Relaxed structures: Fm-3m Au(100) on P4/nmm BaHfN2(001)

2 cells of Au(100) on 1 of BaHfN2(001), with [010] along [100]; the film is strained by +0.3% and +0.3% in the plane and −0.5% along its normal. The learned potential PET-MAD placed the film on the substrate, for up to three pairs of terminations. DFT then relaxed up to 6 Å on each side of the interface, with the rest of the substrate held and the rest of the film rigid, and the same atoms of each slab alone.

The interface (Au12Ba6Hf6N12), relaxed in r2SCAN+rVV10:
36
Lattice="4.1228 0 0 0 4.1228 0 0 0 50.4" pbc="T T F"
Ba 0.004 2.057 7.088
N 2.055 4.116 7.436
Hf 2.061 4.12 9.4
N 2.062 2.059 10.123
N 0 4.122 10.121
Hf 0.001 2.061 10.832
N 0 2.061 12.811
Ba 2.061 0 13.028
Ba 0 2.061 15.56
N 2.061 0 15.778
Hf 2.061 0 17.757
N 0 0 18.472
N 2.061 2.061 18.472
Hf 0 2.061 19.187
N 0 2.061 21.167
Ba 2.061 0 21.384
Ba 0 2.061 23.916
N 2.061 0 24.133
Hf 2.062 4.122 26.127
N 2.062 2.061 26.793
N 0.001 4.121 26.792
Hf 0.001 2.059 27.536
N 0.004 2.082 29.486
Ba 2.058 4.062 30.043
Au 2.08 1.946 33.042
Au 0.018 4.005 33.042
Au 0.019 1.942 35.097
Au 2.08 4.004 35.094
Au 2.081 1.941 37.123
Au 0.019 4.002 37.123
Au 0.019 1.94 39.143
Au 2.08 4.001 39.143
Au 2.074 1.931 41.199
Au 0.013 3.992 41.199
Au 0.013 1.931 43.225
Au 2.075 3.993 43.225

The strained slab of Fm-3m Au(100) alone (Au12), relaxed in r2SCAN+rVV10:
12
Lattice="4.1228 0 0 0 4.1228 0 0 0 24" pbc="T T F"
Au 2.062 1.923 6.947
Au 0.001 3.985 6.947
Au 0 1.923 8.968
Au 2.062 3.985 8.968
Au 2.062 1.924 10.995
Au 0.001 3.985 10.995
Au 0.002 1.924 13.021
Au 2.063 3.985 13.021
Au 2.057 1.915 15.078
Au 4.118 3.977 15.078
Au 4.119 1.916 17.104
Au 2.058 3.977 17.104
